Relaxed structures: Fr2Se3

In Fr2Se3, a fraction x of the Se atoms was replaced by S. Every composition used one cell of 10 atoms with 6 of these sites, and the atoms and the lattice relaxed.

Fr2Se3 (Cmc21), relaxed in r2SCAN (our DFT code):
{"group": "Cmc2_1", "cell": {"a": 8.134, "b": 11.912, "c": 8.5}, "sites": [["Fr", "4a", 0, 0.0778, 0.9993], ["Fr", "4a", 0, 0.402, 0.7774], ["Se", "4a", 0, 0.2914, 0.3137], ["Se", "8b", 0.2326, 0.3348, 0.1551]]}

Fr2Se3 (Cmc21), relaxed in r2SCAN+D3(BJ)-ATM+SOC (our DFT code):
{"group": "Cmc2_1", "cell": {"a": 8.016, "b": 11.842, "c": 8.336}, "sites": [["Fr", "4a", 0, 0.0752, 0.999], ["Fr", "4a", 0, 0.4045, 0.777], ["Se", "4a", 0, 0.2889, 0.3169], ["Se", "8b", 0.2353, 0.3325, 0.1538]]}

Fr2Se3 (Cmc21), relaxed in rMS-RPBEl (VASP):
{"group": "Cmc2_1", "cell": {"a": 8.527, "b": 12.162, "c": 9.216}, "sites": [["Fr", "4a", 0, 0.088, 0.0025], ["Fr", "4a", 0, 0.4, 0.7785], ["Se", "4a", 0, 0.2972, 0.3019], ["Se", "8b", 0.2251, 0.34, 0.1588]]}

Fr2Se2S (Cmc21), relaxed in PBEsol (our DFT code):
{"group": "Cmc2_1", "cell": {"a": 7.813, "b": 11.905, "c": 8.135}, "sites": [["Fr", "4a", 0, 0.0895, 0.0168], ["Fr", "4a", 0, 0.4001, 0.7676], ["S", "4a", 0, 0.3057, 0.3069], ["Se", "8b", 0.2335, 0.3412, 0.1546]]}

Fr2Se2S (Cmc21), relaxed in r2SCAN+D3(BJ)-ATM+SOC (our DFT code):
{"group": "Cmc2_1", "cell": {"a": 7.94, "b": 12.014, "c": 8.217}, "sites": [["Fr", "4a", 0, 0.086, 0.0165], ["Fr", "4a", 0, 0.3987, 0.7646], ["S", "4a", 0, 0.3056, 0.3071], ["Se", "8b", 0.2296, 0.3411, 0.1562]]}

Fr2Se2S (Cmc21), relaxed in rMS-RPBEl (VASP) (doubtful: it relaxed to a cell whose proportions differ from the given one's by over 8%):
{"group": "Cmc2_1", "cell": {"a": 8.435, "b": 12.104, "c": 9.309}, "sites": [["Fr", "4a", 0, 0.0921, 0.0118], ["Fr", "4a", 0, 0.3999, 0.7792], ["S", "4a", 0, 0.3051, 0.2905], ["Se", "8b", 0.2184, 0.342, 0.1595]]}

Fr2SeS2 (Cmc21), relaxed in PBEsol (our DFT code):
{"group": "Cmc2_1", "cell": {"a": 7.666, "b": 11.322, "c": 8.056}, "sites": [["Fr", "4a", 0, 0.0712, 0.9921], ["Fr", "4a", 0, 0.4013, 0.7812], ["S", "8b", 0.2303, 0.3318, 0.1564], ["Se", "4a", 0, 0.2863, 0.3145]]}

Fr2SeS2 (Cmc21), relaxed in r2SCAN+D3(BJ)-ATM+SOC (our DFT code):
{"group": "Cmc2_1", "cell": {"a": 7.762, "b": 11.422, "c": 8.209}, "sites": [["Fr", "4a", 0, 0.0683, 0.9919], ["Fr", "4a", 0, 0.4001, 0.7804], ["S", "8b", 0.2272, 0.3324, 0.158], ["Se", "4a", 0, 0.2869, 0.3122]]}

Fr2SeS2 (Cmc21), relaxed in rMS-RPBEl (VASP):
{"group": "Cmc2_1", "cell": {"a": 8.254, "b": 11.699, "c": 9.0}, "sites": [["Fr", "4a", 0, 0.0783, 0.9985], ["Fr", "4a", 0, 0.3952, 0.7779], ["S", "8b", 0.2175, 0.3398, 0.1624], ["Se", "4a", 0, 0.295, 0.2992]]}

Fr4SeS5 (Cm), relaxed in PBEsol (our DFT code):
{"group": "Cm", "cell": {"a": 11.298, "b": 7.652, "c": 8.084, "beta": 90.93}, "sites": [["Fr", "2a", 0.0751, 0, 0.0021], ["Fr", "2a", 0.1011, 0.5, 0.7269], ["Fr", "2a", 0.4005, 0, 0.2173], ["Fr", "2a", 0.4267, 0.5, 0.5028], ["S", "2a", 0.2054, 0.5, 0.2045], ["S", "4b", 0.166, 0.2784, 0.3441], ["S", "4b", 0.3351, 0.2295, 0.8388], ["Se", "2a", 0.289, 0, 0.6796]]}

Fr4SeS5 (Cm), relaxed in r2SCAN+D3(BJ)-ATM+SOC (our DFT code):
{"group": "Cm", "cell": {"a": 11.416, "b": 7.723, "c": 8.19, "beta": 90.57}, "sites": [["Fr", "2a", 0.0714, 0, 0.0038], ["Fr", "2a", 0.1019, 0.5, 0.7275], ["Fr", "2a", 0.3996, 0, 0.2185], ["Fr", "2a", 0.4293, 0.5, 0.5018], ["S", "2a", 0.2058, 0.5, 0.2029], ["S", "4b", 0.1664, 0.2812, 0.3417], ["S", "4b", 0.335, 0.2277, 0.839], ["Se", "2a", 0.2893, 0, 0.6832]]}

Fr4SeS5 (Cm), relaxed in rMS-RPBEl (VASP):
{"group": "Cm", "cell": {"a": 11.614, "b": 8.213, "c": 9.061, "beta": 90.79}, "sites": [["Fr", "2a", 0.0772, 0, 0.9964], ["Fr", "2a", 0.1062, 0.5, 0.7239], ["Fr", "2a", 0.3972, 0, 0.2178], ["Fr", "2a", 0.4203, 0.5, 0.4961], ["S", "2a", 0.2001, 0.5, 0.2149], ["S", "4b", 0.1617, 0.2922, 0.3384], ["S", "4b", 0.3403, 0.218, 0.8367], ["Se", "2a", 0.2949, 0, 0.6997]]}

Fr2S3 (Cmc21), relaxed in PBEsol (our DFT code):
{"group": "Cmc2_1", "cell": {"a": 7.653, "b": 11.234, "c": 8.087}, "sites": [["Fr", "4a", 0, 0.0757, 0.0025], ["Fr", "4a", 0, 0.398, 0.7748], ["S", "4a", 0, 0.2965, 0.3023], ["S", "8b", 0.2203, 0.3361, 0.1604]]}

Fr2S3 (Cmc21), relaxed in r2SCAN+D3(BJ)-ATM+SOC (our DFT code):
{"group": "Cmc2_1", "cell": {"a": 7.699, "b": 11.382, "c": 8.162}, "sites": [["Fr", "4a", 0, 0.0724, 0.002], ["Fr", "4a", 0, 0.3975, 0.774], ["S", "4a", 0, 0.2963, 0.3019], ["S", "8b", 0.2189, 0.3354, 0.1613]]}

Fr2S3 (Cmc21), relaxed in rMS-RPBEl (VASP) (doubtful: it relaxed to a cell whose proportions differ from the given one's by over 8%):
{"group": "Cmc2_1", "cell": {"a": 8.161, "b": 11.567, "c": 9.101}, "sites": [["Fr", "4a", 0, 0.0812, 0.0103], ["Fr", "4a", 0, 0.3949, 0.7778], ["S", "4a", 0, 0.3017, 0.2869], ["S", "8b", 0.2087, 0.34, 0.1627]]}
